Relaxed crystal structures

Sc9Al3O2 (P-3m1), relaxed in r2SCAN:
{"group": "P-3m1", "cell": {"a": 6.226, "c": 7.624}, "sites": [["Sc", "3e", 0.5, 0, 0], ["Sc", "6i", 0.1663, 0.8337, 0.333], ["Al", "1a", 0, 0, 0], ["Al", "2d", "1/3", "2/3", 0.6658], ["O", "2d", "1/3", "2/3", 0.1614]]}

Cr4Al (I4/m), relaxed in r2SCAN:
{"group": "I4/m", "cell": {"a": 6.645, "c": 2.991}, "sites": [["Cr", "8h", 0.1932, 0.3942, 0], ["Al", "2a", 0, 0, 0]]}

Cr4Al (I4/m), no spin, relaxed in r2SCAN:
{"group": "I4/m", "cell": {"a": 6.416, "c": 2.871}, "sites": [["Cr", "8h", 0.1873, 0.3883, 0], ["Al", "2a", 0, 0, 0]]}

Mn4Fe3Al (Immm), relaxed in r2SCAN:
{"group": "Immm", "cell": {"a": 3.295, "b": 3.97, "c": 15.579}, "sites": [["Mn", "4i", 0, 0, 0.25], ["Mn", "4j", 0.5, 0, 0.3752], ["Fe", "2a", 0, 0, 0], ["Fe", "4j", 0.5, 0, 0.1172], ["Al", "2c", 0.5, 0.5, 0]]}

Mn4Fe3Al (R-3m), relaxed in r2SCAN:
{"group": "R-3m", "cell": {"a": 8.271, "c": 5.151}, "sites": [["Al", "3a", 0, 0, 0], ["Mn", "3b", 0, 0, 0.5], ["Mn", "9e", 0.5, 0, 0], ["Fe", "9d", 0.5, 0, 0.5]]}

ScFeAl (Amm2), relaxed in r2SCAN:
{"group": "Amm2", "cell": {"a": 8.438, "b": 5.202, "c": 8.866}, "sites": [["Sc", "4c", 0.176, 0, 0], ["Sc", "4c", 0.303, 0, 0.3369], ["Fe", "2a", 0, 0, 0.4978], ["Fe", "2b", 0.5, 0, 0.8374], ["Fe", "4d", 0, 0.2341, 0.2552], ["Al", "4c", 0.239, 0, 0.6767], ["Al", "4e", 0.5, 0.2463, 0.0823]]}

Mn4Al11 (P-1), relaxed in r2SCAN:
{"group": "P-1", "cell": {"a": 5.006, "b": 5.099, "c": 8.804, "alpha": 74.72, "beta": 87.98, "gamma": 79.9}, "sites": [["Mn", "2i", 0.3235, 0.8635, 0.5969], ["Mn", "2i", 0.3373, 0.6107, 0.1287], ["Al", "1a", 0, 0, 0], ["Al", "2i", 0.0659, 0.8441, 0.318], ["Al", "2i", 0.154, 0.5411, 0.8735], ["Al", "2i", 0.1602, 0.3003, 0.3778], ["Al", "2i", 0.4142, 0.3419, 0.6313], ["Al", "2i", 0.4763, 0.1054, 0.1274]]}

FeCo3Al2 (P4/mmm), relaxed in r2SCAN:
{"group": "P4/mmm", "cell": {"a": 2.835, "c": 8.521}, "sites": [["Fe", "1a", 0, 0, 0], ["Co", "1d", 0.5, 0.5, 0.5], ["Co", "2h", 0.5, 0.5, 0.1611], ["Al", "2g", 0, 0, 0.3321]]}

FeCo3Al2 (P-3m1), relaxed in r2SCAN:
{"group": "P-3m1", "cell": {"a": 3.994, "c": 4.911}, "sites": [["Fe", "1a", 0, 0, 0], ["Al", "2d", "1/3", "2/3", 0.3317], ["Co", "1b", 0, 0, 0.5], ["Co", "2d", "1/3", "2/3", 0.8374]]}
